Relaxed surfaces of La10Ir23 (P-3m1)

Miller indices refer to the conventional cell with roughly a = 5.5 Å, c = 24.1 Å. A slab's termination, or an adsorbate's site, needn't be the most stable one. Unless it was free, the lattice is the bulk crystal's, which may come from another functional.

A (10-11) slab (46 Ir and 20 La atoms), relaxed in RPBE:
66
Lattice="5.5288 0 0 2.7644 24.7931 0 0 0 25.1959" pbc="T T F"
Ir 5.529 18.948 8.231
La 2.764 14.464 8.393
La 5.529 23.595 8.686
Ir 1.35 11.886 8.826
Ir 4.179 11.886 8.826
La 5.529 8.846 8.898
La 2.764 18.19 9.003
Ir 5.529 16.529 9.062
Ir 5.529 0.826 9.233
La 2.764 2.604 9.26
Ir 4.154 20.991 9.262
Ir 6.903 20.991 9.262
Ir 1.299 5.243 9.503
Ir 4.23 5.243 9.503
Ir 2.764 9.805 9.467
Ir 5.529 13.936 9.92
Ir 2.764 23.117 10.134
Ir 2.764 7.267 10.348
Ir 5.529 11.438 11.112
Ir 4.057 15.845 11.14
Ir 7 15.845 11.14
La 5.529 18.753 11.13
La 5.529 3.131 11.31
Ir 1.443 0.212 11.391
Ir 4.086 0.212 11.391
La 2.764 12.634 11.414
Ir 2.764 20.428 11.472
Ir 1.388 9.19 11.615
Ir 4.141 9.19 11.615
Ir 2.764 4.751 11.717
La 5.529 22.054 11.777
La 5.529 6.432 11.958
Ir 2.764 17.917 12.458
Ir 2.764 2.253 12.738
La 5.529 13.738 13.237
La 2.764 22.909 13.419
Ir 2.764 15.419 13.479
Ir 1.388 10.98 13.58
Ir 4.141 10.98 13.58
Ir 5.529 24.535 13.724
La 2.764 7.536 13.782
Ir 4.086 19.957 13.805
Ir 6.971 19.957 13.805
La 5.529 17.039 13.886
La 5.529 1.416 14.066
Ir 1.471 4.325 14.056
Ir 4.057 4.325 14.056
Ir 5.529 8.732 14.084
Ir 2.764 12.903 14.848
Ir 5.529 21.845 15.062
Ir 5.529 6.234 15.276
Ir 2.764 10.365 15.729
Ir 4.23 14.927 15.693
Ir 6.827 14.927 15.693
La 2.764 17.565 15.936
Ir 4.139 23.971 15.934
Ir 6.919 23.971 15.934
Ir 5.529 19.344 15.963
Ir 5.529 3.641 16.134
La 2.764 1.979 16.193
La 5.529 11.323 16.298
Ir 1.35 8.283 16.37
Ir 4.179 8.283 16.37
La 2.764 21.368 16.51
La 2.764 5.706 16.803
Ir 5.529 1.221 16.965

A (10-11) slab with N added as an adsorbate (92 Ir, 40 La and 1 N atoms), relaxed in RPBE with the first 66 atoms held:
133
Lattice="11.0576 0 0 2.7644 24.7931 0 0 0 25.1959" pbc="T T F"
Ir 5.529 18.948 6.981
Ir 11.058 18.948 6.981
La 2.764 14.464 7.143
La 8.293 14.464 7.143
La 5.529 23.595 7.436
La 11.058 23.595 7.436
La 5.529 8.846 7.648
La 11.058 8.846 7.648
Ir 1.35 11.886 7.576
Ir 4.179 11.886 7.576
Ir 6.879 11.886 7.576
Ir 9.708 11.886 7.576
Ir 5.529 16.529 7.812
Ir 11.058 16.529 7.812
La 2.764 18.19 7.753
La 8.293 18.19 7.753
Ir 5.529 0.826 7.983
Ir 11.058 0.826 7.983
La 2.764 2.604 8.01
La 8.293 2.604 8.01
Ir 4.154 20.991 8.012
Ir 6.903 20.991 8.012
Ir 9.683 20.991 8.012
Ir 12.432 20.991 8.012
Ir 2.764 9.805 8.217
Ir 8.293 9.805 8.217
Ir 1.299 5.243 8.253
Ir 4.23 5.243 8.253
Ir 6.827 5.243 8.253
Ir 9.759 5.243 8.253
Ir 5.529 13.936 8.67
Ir 11.058 13.936 8.67
Ir 2.764 23.117 8.884
Ir 8.293 23.117 8.884
Ir 2.764 7.267 9.098
Ir 8.293 7.267 9.098
Ir 5.529 11.438 9.862
Ir 11.058 11.438 9.862
Ir 4.057 15.845 9.89
Ir 7 15.845 9.89
Ir 9.586 15.845 9.89
Ir 12.529 15.845 9.89
La 5.529 18.753 9.88
La 11.058 18.753 9.88
Ir 1.443 0.212 10.141
Ir 4.086 0.212 10.141
Ir 6.971 0.212 10.141
Ir 9.615 0.212 10.141
La 5.529 3.131 10.06
La 11.058 3.131 10.06
La 2.764 12.634 10.164
La 8.293 12.634 10.164
Ir 2.764 20.428 10.222
Ir 8.293 20.428 10.222
Ir 1.388 9.19 10.365
Ir 4.141 9.19 10.365
Ir 6.916 9.19 10.365
Ir 9.67 9.19 10.365
Ir 2.764 4.751 10.467
Ir 8.293 4.751 10.467
La 5.529 22.054 10.527
La 11.058 22.054 10.527
La 5.529 6.432 10.708
La 11.058 6.432 10.708
Ir 2.764 17.917 11.208
Ir 8.293 17.917 11.208
Ir 2.762 2.257 11.475
Ir 8.292 2.251 11.486
La 5.53 13.747 11.973
La 11.046 13.743 11.971
Ir 2.764 15.402 12.239
Ir 8.283 15.441 12.234
La 2.77 22.888 12.213
La 8.289 22.899 12.164
Ir 1.381 10.971 12.326
Ir 4.153 10.973 12.326
Ir 6.911 10.977 12.328
Ir 9.673 10.977 12.33
La 2.766 7.531 12.534
La 8.292 7.531 12.529
Ir 4.082 19.988 12.539
Ir 11.054 24.531 12.469
Ir 5.527 24.556 12.468
Ir 9.61 19.962 12.558
Ir 12.533 19.953 12.587
La 11.131 17.046 12.671
La 5.424 17.073 12.699
Ir 7.038 19.859 12.671
La 5.529 1.415 12.819
La 11.055 1.41 12.82
Ir 1.471 4.316 12.807
Ir 4.053 4.318 12.806
Ir 7.001 4.317 12.807
Ir 9.586 4.318 12.807
Ir 5.53 8.725 12.842
Ir 11.057 8.728 12.839
Ir 2.76 12.849 13.598
Ir 8.291 12.886 13.59
Ir 5.564 21.901 13.789
Ir 11.064 21.864 13.779
Ir 5.526 6.223 14.038
Ir 11.058 6.233 14.011
Ir 12.331 14.833 14.443
Ir 4.212 14.885 14.447
Ir 6.8 14.906 14.418
Ir 9.744 14.889 14.44
Ir 2.766 10.336 14.473
Ir 8.293 10.357 14.478
La 8.291 17.566 14.637
Ir 11.043 19.343 14.698
Ir 4.117 23.972 14.657
Ir 6.925 23.991 14.666
Ir 9.657 23.973 14.681
Ir 12.433 23.991 14.687
Ir 5.369 19.54 14.779
Ir 5.519 3.639 14.88
Ir 11.064 3.64 14.884
La 2.755 1.951 14.976
La 8.298 1.956 14.95
La 11.056 11.321 15.046
Ir 1.349 8.267 15.129
Ir 4.181 8.264 15.128
Ir 6.882 8.271 15.118
Ir 9.706 8.276 15.12
La 5.531 11.31 15.05
La 2.675 17.383 15.142
La 8.313 21.357 15.266
La 2.722 21.22 15.353
La 8.31 5.69 15.546
La 2.745 5.685 15.553
Ir 5.532 1.231 15.735
Ir 11.044 1.233 15.739
N 4.076 19.094 16.001

A (10-11) slab with N added as an adsorbate (92 Ir, 40 La and 1 N atoms), relaxed in RPBE with the first 66 atoms held:
133
Lattice="11.0576 0 0 2.7644 24.7931 0 0 0 25.1959" pbc="T T F"
Ir 5.529 18.948 6.981
Ir 11.058 18.948 6.981
La 2.764 14.464 7.143
La 8.293 14.464 7.143
La 5.529 23.595 7.436
La 11.058 23.595 7.436
La 5.529 8.846 7.648
La 11.058 8.846 7.648
Ir 1.35 11.886 7.576
Ir 4.179 11.886 7.576
Ir 6.879 11.886 7.576
Ir 9.708 11.886 7.576
Ir 5.529 16.529 7.812
Ir 11.058 16.529 7.812
La 2.764 18.19 7.753
La 8.293 18.19 7.753
Ir 5.529 0.826 7.983
Ir 11.058 0.826 7.983
La 2.764 2.604 8.01
La 8.293 2.604 8.01
Ir 4.154 20.991 8.012
Ir 6.903 20.991 8.012
Ir 9.683 20.991 8.012
Ir 12.432 20.991 8.012
Ir 2.764 9.805 8.217
Ir 8.293 9.805 8.217
Ir 1.299 5.243 8.253
Ir 4.23 5.243 8.253
Ir 6.827 5.243 8.253
Ir 9.759 5.243 8.253
Ir 5.529 13.936 8.67
Ir 11.058 13.936 8.67
Ir 2.764 23.117 8.884
Ir 8.293 23.117 8.884
Ir 2.764 7.267 9.098
Ir 8.293 7.267 9.098
Ir 5.529 11.438 9.862
Ir 11.058 11.438 9.862
Ir 4.057 15.845 9.89
Ir 7 15.845 9.89
Ir 9.586 15.845 9.89
Ir 12.529 15.845 9.89
La 5.529 18.753 9.88
La 11.058 18.753 9.88
Ir 1.443 0.212 10.141
Ir 4.086 0.212 10.141
Ir 6.971 0.212 10.141
Ir 9.615 0.212 10.141
La 5.529 3.131 10.06
La 11.058 3.131 10.06
La 2.764 12.634 10.164
La 8.293 12.634 10.164
Ir 2.764 20.428 10.222
Ir 8.293 20.428 10.222
Ir 1.388 9.19 10.365
Ir 4.141 9.19 10.365
Ir 6.916 9.19 10.365
Ir 9.67 9.19 10.365
Ir 2.764 4.751 10.467
Ir 8.293 4.751 10.467
La 5.529 22.054 10.527
La 11.058 22.054 10.527
La 5.529 6.432 10.708
La 11.058 6.432 10.708
Ir 2.764 17.917 11.208
Ir 8.293 17.917 11.208
Ir 2.764 2.253 11.485
Ir 8.294 2.252 11.485
La 11.058 13.74 11.978
La 5.529 13.754 11.956
La 2.763 22.91 12.166
La 8.294 22.911 12.165
Ir 1.363 10.957 12.319
Ir 4.158 10.979 12.331
Ir 6.9 10.979 12.331
Ir 9.695 10.957 12.319
Ir 2.798 15.448 12.261
Ir 8.26 15.448 12.261
La 2.766 7.529 12.537
La 8.292 7.529 12.537
Ir 9.624 19.962 12.546
Ir 12.492 19.961 12.546
Ir 5.53 24.531 12.472
Ir 11.057 24.535 12.474
La 11.058 17.024 12.621
Ir 4.092 19.954 12.553
Ir 6.966 19.955 12.553
La 5.529 17.019 12.693
La 5.528 1.422 12.817
La 11.059 1.419 12.816
Ir 1.473 4.325 12.81
Ir 4.058 4.328 12.812
Ir 7 4.328 12.811
Ir 9.585 4.325 12.809
Ir 5.529 8.72 12.837
Ir 11.058 8.688 12.829
Ir 2.697 12.864 13.54
Ir 8.361 12.863 13.541
Ir 5.529 21.867 13.784
Ir 11.058 21.85 13.813
Ir 5.531 6.245 13.996
Ir 11.057 6.224 14.052
Ir 2.778 10.33 14.442
Ir 8.28 10.329 14.441
Ir 9.761 14.909 14.451
Ir 12.354 14.909 14.451
Ir 4.062 14.772 14.586
Ir 6.995 14.772 14.586
La 2.711 17.694 14.63
La 8.347 17.694 14.629
Ir 11.058 19.346 14.718
Ir 5.529 19.362 14.713
Ir 4.141 23.989 14.689
Ir 6.916 23.989 14.69
Ir 9.672 23.983 14.69
Ir 12.443 23.985 14.69
La 2.763 1.997 14.939
La 8.295 1.996 14.939
Ir 5.529 3.643 14.895
Ir 11.057 3.644 14.888
Ir 1.348 8.278 15.132
Ir 4.192 8.288 15.138
Ir 6.865 8.288 15.139
Ir 9.709 8.278 15.132
La 11.058 11.323 15.052
La 5.529 11.534 15.094
La 2.767 21.431 15.279
La 8.29 21.43 15.279
La 2.804 5.71 15.563
La 8.255 5.71 15.564
N 5.529 14.257 15.628
Ir 5.53 1.228 15.717
Ir 11.056 1.229 15.721

A (10-11) slab (92 Ir and 40 La atoms), relaxed in RPBE with the first 66 atoms held:
132
Lattice="11.0576 0 0 2.7644 24.7931 0 0 0 25.1959" pbc="T T F"
Ir 5.529 18.948 6.981
Ir 11.058 18.948 6.981
La 2.764 14.464 7.143
La 8.293 14.464 7.143
La 5.529 23.595 7.436
La 11.058 23.595 7.436
La 5.529 8.846 7.648
La 11.058 8.846 7.648
Ir 1.35 11.886 7.576
Ir 4.179 11.886 7.576
Ir 6.879 11.886 7.576
Ir 9.708 11.886 7.576
Ir 5.529 16.529 7.812
Ir 11.058 16.529 7.812
La 2.764 18.19 7.753
La 8.293 18.19 7.753
Ir 5.529 0.826 7.983
Ir 11.058 0.826 7.983
La 2.764 2.604 8.01
La 8.293 2.604 8.01
Ir 4.154 20.991 8.012
Ir 6.903 20.991 8.012
Ir 9.683 20.991 8.012
Ir 12.432 20.991 8.012
Ir 2.764 9.805 8.217
Ir 8.293 9.805 8.217
Ir 1.299 5.243 8.253
Ir 4.23 5.243 8.253
Ir 6.827 5.243 8.253
Ir 9.759 5.243 8.253
Ir 5.529 13.936 8.67
Ir 11.058 13.936 8.67
Ir 2.764 23.117 8.884
Ir 8.293 23.117 8.884
Ir 2.764 7.267 9.098
Ir 8.293 7.267 9.098
Ir 5.529 11.438 9.862
Ir 11.058 11.438 9.862
Ir 4.057 15.845 9.89
Ir 7 15.845 9.89
Ir 9.586 15.845 9.89
Ir 12.529 15.845 9.89
La 5.529 18.753 9.88
La 11.058 18.753 9.88
Ir 1.443 0.212 10.141
Ir 4.086 0.212 10.141
Ir 6.971 0.212 10.141
Ir 9.615 0.212 10.141
La 5.529 3.131 10.06
La 11.058 3.131 10.06
La 2.764 12.634 10.164
La 8.293 12.634 10.164
Ir 2.764 20.428 10.222
Ir 8.293 20.428 10.222
Ir 1.388 9.19 10.365
Ir 4.141 9.19 10.365
Ir 6.916 9.19 10.365
Ir 9.67 9.19 10.365
Ir 2.764 4.751 10.467
Ir 8.293 4.751 10.467
La 5.529 22.054 10.527
La 11.058 22.054 10.527
La 5.529 6.432 10.708
La 11.058 6.432 10.708
Ir 2.764 17.917 11.208
Ir 8.293 17.917 11.208
Ir 2.764 2.251 11.49
Ir 8.293 2.252 11.488
La 5.529 13.738 11.988
La 11.058 13.738 11.988
Ir 2.765 15.416 12.228
Ir 8.294 15.417 12.228
La 2.764 22.908 12.169
La 8.293 22.909 12.168
Ir 1.387 10.98 12.33
Ir 4.142 10.98 12.33
Ir 6.916 10.98 12.331
Ir 9.67 10.98 12.331
La 2.765 7.537 12.532
La 8.292 7.537 12.532
Ir 5.528 24.534 12.474
Ir 11.058 24.535 12.475
La 5.528 17.038 12.636
La 11.059 17.037 12.636
Ir 4.087 19.957 12.555
Ir 6.972 19.958 12.556
Ir 9.617 19.957 12.555
Ir 12.5 19.958 12.554
La 5.528 1.416 12.817
La 11.058 1.417 12.817
Ir 1.471 4.324 12.808
Ir 4.056 4.324 12.808
Ir 7.001 4.324 12.808
Ir 9.586 4.324 12.809
Ir 5.529 8.732 12.835
Ir 11.057 8.731 12.834
Ir 2.764 12.907 13.594
Ir 8.293 12.906 13.598
Ir 5.528 21.847 13.809
Ir 11.059 21.846 13.809
Ir 5.529 6.234 14.023
Ir 11.057 6.237 14.012
Ir 4.229 14.929 14.445
Ir 6.827 14.929 14.445
Ir 9.759 14.929 14.445
Ir 12.357 14.93 14.445
Ir 2.765 10.362 14.474
Ir 8.293 10.364 14.477
La 2.763 17.579 14.681
La 8.295 17.572 14.68
Ir 5.523 19.348 14.714
Ir 11.062 19.345 14.714
Ir 4.139 23.973 14.684
Ir 6.919 23.972 14.684
Ir 9.667 23.97 14.685
Ir 12.447 23.971 14.685
La 2.765 1.981 14.946
La 8.293 1.982 14.944
Ir 5.529 3.641 14.885
Ir 11.057 3.64 14.887
La 5.527 11.325 15.047
La 11.059 11.327 15.046
Ir 1.35 8.282 15.122
Ir 4.179 8.282 15.122
Ir 6.878 8.284 15.121
Ir 9.707 8.284 15.121
La 2.764 21.371 15.262
La 8.296 21.372 15.26
La 2.755 5.707 15.554
La 8.299 5.708 15.554
Ir 5.529 1.221 15.716
Ir 11.057 1.22 15.716

A (10-11) slab with O added as an adsorbate (92 Ir, 40 La and 1 O atoms), relaxed in RPBE with the first 66 atoms held:
133
Lattice="11.0576 0 0 2.7644 24.7931 0 0 0 25.1959" pbc="T T F"
Ir 5.529 18.948 6.981
Ir 11.058 18.948 6.981
La 2.764 14.464 7.143
La 8.293 14.464 7.143
La 5.529 23.595 7.436
La 11.058 23.595 7.436
La 5.529 8.846 7.648
La 11.058 8.846 7.648
Ir 1.35 11.886 7.576
Ir 4.179 11.886 7.576
Ir 6.879 11.886 7.576
Ir 9.708 11.886 7.576
Ir 5.529 16.529 7.812
Ir 11.058 16.529 7.812
La 2.764 18.19 7.753
La 8.293 18.19 7.753
Ir 5.529 0.826 7.983
Ir 11.058 0.826 7.983
La 2.764 2.604 8.01
La 8.293 2.604 8.01
Ir 4.154 20.991 8.012
Ir 6.903 20.991 8.012
Ir 9.683 20.991 8.012
Ir 12.432 20.991 8.012
Ir 2.764 9.805 8.217
Ir 8.293 9.805 8.217
Ir 1.299 5.243 8.253
Ir 4.23 5.243 8.253
Ir 6.827 5.243 8.253
Ir 9.759 5.243 8.253
Ir 5.529 13.936 8.67
Ir 11.058 13.936 8.67
Ir 2.764 23.117 8.884
Ir 8.293 23.117 8.884
Ir 2.764 7.267 9.098
Ir 8.293 7.267 9.098
Ir 5.529 11.438 9.862
Ir 11.058 11.438 9.862
Ir 4.057 15.845 9.89
Ir 7 15.845 9.89
Ir 9.586 15.845 9.89
Ir 12.529 15.845 9.89
La 5.529 18.753 9.88
La 11.058 18.753 9.88
Ir 1.443 0.212 10.141
Ir 4.086 0.212 10.141
Ir 6.971 0.212 10.141
Ir 9.615 0.212 10.141
La 5.529 3.131 10.06
La 11.058 3.131 10.06
La 2.764 12.634 10.164
La 8.293 12.634 10.164
Ir 2.764 20.428 10.222
Ir 8.293 20.428 10.222
Ir 1.388 9.19 10.365
Ir 4.141 9.19 10.365
Ir 6.916 9.19 10.365
Ir 9.67 9.19 10.365
Ir 2.764 4.751 10.467
Ir 8.293 4.751 10.467
La 5.529 22.054 10.527
La 11.058 22.054 10.527
La 5.529 6.432 10.708
La 11.058 6.432 10.708
Ir 2.764 17.917 11.208
Ir 8.293 17.917 11.208
Ir 2.765 2.254 11.477
Ir 8.293 2.251 11.487
La 5.526 13.744 11.98
La 11.046 13.737 11.976
Ir 2.756 15.402 12.235
Ir 8.281 15.429 12.231
La 2.763 22.888 12.218
La 8.294 22.9 12.161
Ir 1.385 10.971 12.328
Ir 4.151 10.972 12.327
Ir 6.912 10.977 12.329
Ir 9.67 10.976 12.331
La 2.765 7.532 12.534
La 8.293 7.532 12.53
Ir 4.088 19.976 12.534
Ir 5.529 24.539 12.467
Ir 11.054 24.538 12.469
Ir 9.613 19.966 12.553
Ir 12.528 19.956 12.58
La 11.104 17.036 12.652
La 5.445 17.061 12.685
Ir 7.029 19.884 12.675
La 5.528 1.413 12.817
La 11.059 1.412 12.816
Ir 1.472 4.319 12.806
Ir 4.055 4.318 12.808
Ir 7.001 4.318 12.807
Ir 9.587 4.319 12.806
Ir 5.53 8.725 12.841
Ir 11.058 8.729 12.84
Ir 2.767 12.86 13.6
Ir 8.284 12.891 13.593
Ir 11.077 21.85 13.803
Ir 5.543 21.883 13.772
Ir 5.528 6.226 14.024
Ir 11.058 6.231 14.016
Ir 12.329 14.838 14.435
Ir 4.21 14.897 14.444
Ir 6.804 14.911 14.429
Ir 9.743 14.897 14.439
Ir 2.768 10.34 14.474
Ir 8.293 10.356 14.477
La 8.286 17.573 14.637
Ir 11.023 19.337 14.697
Ir 5.403 19.455 14.737
Ir 4.132 23.983 14.667
Ir 6.927 23.976 14.673
Ir 9.661 23.962 14.678
Ir 12.434 23.999 14.679
Ir 5.525 3.633 14.882
Ir 11.065 3.638 14.884
La 2.759 1.958 14.958
La 8.3 1.957 14.953
La 11.058 11.322 15.044
La 2.671 17.509 15.013
Ir 1.35 8.268 15.128
Ir 4.18 8.264 15.128
Ir 6.883 8.271 15.121
Ir 9.707 8.275 15.122
La 5.531 11.311 15.051
La 8.299 21.362 15.255
La 2.819 21.224 15.376
La 8.3 5.69 15.547
La 2.755 5.686 15.552
Ir 5.533 1.221 15.721
Ir 11.052 1.228 15.736
O 3.79 19.193 16.055

A (10-11) slab with O added as an adsorbate (92 Ir, 40 La and 1 O atoms), relaxed in RPBE with the first 66 atoms held:
133
Lattice="11.0576 0 0 2.7644 24.7931 0 0 0 25.1959" pbc="T T F"
Ir 5.529 18.948 6.981
Ir 11.058 18.948 6.981
La 2.764 14.464 7.143
La 8.293 14.464 7.143
La 5.529 23.595 7.436
La 11.058 23.595 7.436
La 5.529 8.846 7.648
La 11.058 8.846 7.648
Ir 1.35 11.886 7.576
Ir 4.179 11.886 7.576
Ir 6.879 11.886 7.576
Ir 9.708 11.886 7.576
Ir 5.529 16.529 7.812
Ir 11.058 16.529 7.812
La 2.764 18.19 7.753
La 8.293 18.19 7.753
Ir 5.529 0.826 7.983
Ir 11.058 0.826 7.983
La 2.764 2.604 8.01
La 8.293 2.604 8.01
Ir 4.154 20.991 8.012
Ir 6.903 20.991 8.012
Ir 9.683 20.991 8.012
Ir 12.432 20.991 8.012
Ir 2.764 9.805 8.217
Ir 8.293 9.805 8.217
Ir 1.299 5.243 8.253
Ir 4.23 5.243 8.253
Ir 6.827 5.243 8.253
Ir 9.759 5.243 8.253
Ir 5.529 13.936 8.67
Ir 11.058 13.936 8.67
Ir 2.764 23.117 8.884
Ir 8.293 23.117 8.884
Ir 2.764 7.267 9.098
Ir 8.293 7.267 9.098
Ir 5.529 11.438 9.862
Ir 11.058 11.438 9.862
Ir 4.057 15.845 9.89
Ir 7 15.845 9.89
Ir 9.586 15.845 9.89
Ir 12.529 15.845 9.89
La 5.529 18.753 9.88
La 11.058 18.753 9.88
Ir 1.443 0.212 10.141
Ir 4.086 0.212 10.141
Ir 6.971 0.212 10.141
Ir 9.615 0.212 10.141
La 5.529 3.131 10.06
La 11.058 3.131 10.06
La 2.764 12.634 10.164
La 8.293 12.634 10.164
Ir 2.764 20.428 10.222
Ir 8.293 20.428 10.222
Ir 1.388 9.19 10.365
Ir 4.141 9.19 10.365
Ir 6.916 9.19 10.365
Ir 9.67 9.19 10.365
Ir 2.764 4.751 10.467
Ir 8.293 4.751 10.467
La 5.529 22.054 10.527
La 11.058 22.054 10.527
La 5.529 6.432 10.708
La 11.058 6.432 10.708
Ir 2.764 17.917 11.208
Ir 8.293 17.917 11.208
Ir 2.765 2.253 11.483
Ir 8.293 2.253 11.484
La 5.533 13.741 11.977
La 11.054 13.742 11.977
Ir 2.765 15.397 12.232
Ir 8.294 15.427 12.228
La 2.764 22.875 12.248
La 8.293 22.908 12.165
Ir 1.381 10.972 12.327
Ir 4.148 10.97 12.328
Ir 6.913 10.976 12.331
Ir 9.673 10.978 12.33
La 2.766 7.534 12.535
La 8.291 7.534 12.532
Ir 5.534 24.54 12.467
Ir 11.052 24.54 12.467
Ir 6.997 19.95 12.56
Ir 9.587 19.946 12.566
Ir 4.073 19.968 12.581
Ir 12.511 19.969 12.579
La 5.463 17.045 12.674
La 11.125 17.045 12.674
La 5.529 1.418 12.818
La 11.057 1.414 12.814
Ir 1.469 4.323 12.802
Ir 4.056 4.322 12.806
Ir 7.001 4.321 12.804
Ir 9.588 4.323 12.802
Ir 5.529 8.726 12.841
Ir 11.058 8.729 12.839
Ir 2.766 12.853 13.603
Ir 8.293 12.89 13.592
Ir 5.524 21.869 13.795
Ir 11.062 21.872 13.793
Ir 5.528 6.225 14.037
Ir 11.058 6.234 14.013
Ir 4.229 14.861 14.435
Ir 6.823 14.903 14.431
Ir 9.764 14.903 14.431
Ir 12.358 14.862 14.434
Ir 2.765 10.339 14.476
Ir 8.292 10.358 14.478
La 8.294 17.573 14.687
Ir 5.657 19.365 14.681
Ir 10.932 19.368 14.681
Ir 4.155 24.022 14.677
Ir 6.925 23.979 14.685
Ir 9.661 23.981 14.685
Ir 12.431 24.023 14.677
La 2.756 1.971 14.949
Ir 5.529 3.642 14.884
Ir 11.058 3.65 14.889
La 8.301 1.974 14.951
La 5.53 11.328 15.048
La 11.056 11.333 15.045
Ir 1.348 8.27 15.129
Ir 4.181 8.268 15.129
Ir 6.88 8.276 15.121
Ir 9.706 8.278 15.121
La 2.767 17.63 15.052
La 8.292 21.385 15.278
La 2.757 21.257 15.473
La 2.746 5.692 15.555
La 8.309 5.697 15.553
Ir 5.529 1.231 15.72
Ir 11.057 1.244 15.739
O 2.718 19.314 16.415

A (10-12) slab (46 Ir and 20 La atoms), relaxed in RPBE with the first 29 atoms held:
66
Lattice="5.5288 0 0 0 26.1433 0 0 0 25.004" pbc="T T F"
Ir 0 12.021 10.729
Ir 1.385 19.086 10.94
Ir 4.143 19.086 10.94
La 0 4.338 11.135
Ir 2.764 0.066 11.169
La 0 21.984 11.221
Ir 0 9.378 11.338
Ir 1.435 7.153 11.353
Ir 4.094 7.153 11.353
Ir 2.764 23.552 11.842
La 2.764 10.542 11.862
Ir 1.394 13.752 12.275
Ir 4.135 13.752 12.275
La 0 16.644 12.549
Ir 2.764 20.882 12.502
La 0 25.12 12.455
Ir 1.394 1.868 12.729
Ir 4.135 1.868 12.729
La 2.764 5.078 13.142
Ir 2.764 18.211 13.162
Ir 0 6.242 13.666
Ir 1.435 8.468 13.651
Ir 4.094 8.468 13.651
Ir 2.764 15.554 13.835
La 0 19.779 13.783
La 0 11.282 13.869
Ir 1.385 22.677 14.064
Ir 4.143 22.677 14.064
Ir 0 3.599 14.275
La 2.764 18.283 7.998
Ir 1.418 15.625 8.1
Ir 4.111 15.625 8.1
Ir 0 22.55 8.329
La 0 7.555 8.616
Ir 0 20.069 8.866
La 2.764 12.942 9.083
La 2.764 21.812 9.076
Ir 1.358 10.259 9.196
Ir 4.17 10.259 9.196
Ir 2.764 8.074 9.274
Ir 0 17.461 9.316
La 0 0.966 9.749
Ir 1.353 24.435 9.748
Ir 4.176 24.435 9.748
Ir 2.764 5.329 9.991
Ir 0 14.585 10.095
Ir 2.764 2.849 10.651
La 2.764 16.13 10.69
La 2.764 25.628 14.297
Ir 2.764 12.767 14.359
Ir 0 1.008 14.901
Ir 2.764 10.293 15.016
La 0 14.595 15.222
Ir 1.321 17.322 15.235
Ir 4.208 17.322 15.235
Ir 0 24.302 15.635
Ir 2.764 7.545 15.729
Ir 1.362 5.356 15.804
Ir 4.167 5.356 15.804
La 2.764 20.055 15.774
La 2.764 2.657 15.921
Ir 0 21.709 16.148
La 0 8.059 16.39
Ir 1.414 26.129 16.911
Ir 4.115 26.129 16.911
La 2.764 23.552 17.036

A (10-12) slab (46 Ir and 20 La atoms), relaxed in RPBE with the first 35 atoms held:
66
Lattice="5.5288 0 0 0 26.1433 0 0 0 25.004" pbc="T T F"
La 2.764 18.283 6.748
Ir 1.418 15.625 6.85
Ir 4.111 15.625 6.85
Ir 0 22.55 7.079
La 0 7.555 7.366
Ir 0 20.069 7.616
La 2.764 12.942 7.833
La 2.764 21.812 7.826
Ir 1.358 10.259 7.946
Ir 4.17 10.259 7.946
Ir 2.764 8.074 8.024
Ir 0 17.461 8.066
La 0 0.966 8.499
Ir 1.353 24.435 8.498
Ir 4.176 24.435 8.498
Ir 2.764 5.329 8.741
Ir 0 14.585 8.845
Ir 2.764 2.849 9.401
La 2.764 16.13 9.44
Ir 0 12.021 9.479
Ir 1.385 19.086 9.69
Ir 4.143 19.086 9.69
Ir 2.764 0.066 9.919
La 0 4.338 9.885
La 0 21.984 9.971
Ir 1.435 7.153 10.103
Ir 4.094 7.153 10.103
Ir 0 9.378 10.088
La 2.764 10.542 10.612
Ir 2.764 23.552 10.592
Ir 1.394 13.752 11.025
Ir 4.135 13.752 11.025
La 0 25.12 11.205
La 0 16.644 11.299
Ir 2.764 20.882 11.252
Ir 1.417 1.894 11.495
Ir 4.111 1.894 11.495
Ir 2.764 18.227 11.856
La 2.764 5.005 11.952
Ir 0 6.196 12.334
Ir 1.383 8.499 12.399
Ir 4.146 8.499 12.399
La 0 19.813 12.49
La 0 11.29 12.611
Ir 2.764 15.484 12.68
Ir 1.468 22.701 12.842
Ir 4.06 22.701 12.842
La 2.764 25.658 13.045
Ir 0 3.574 13.058
Ir 2.764 12.758 13.12
Ir 0 0.999 13.653
Ir 2.764 10.276 13.744
La 0 14.589 13.986
Ir 1.318 17.341 13.953
Ir 4.211 17.341 13.953
Ir 0 24.291 14.345
Ir 2.764 7.529 14.433
La 2.764 20.022 14.53
Ir 1.359 5.347 14.552
Ir 4.17 5.347 14.552
La 2.764 2.644 14.743
Ir 0 21.691 14.843
La 0 8.022 15.133
Ir 1.404 26.103 15.661
Ir 4.124 26.103 15.661
La 2.764 23.561 15.809
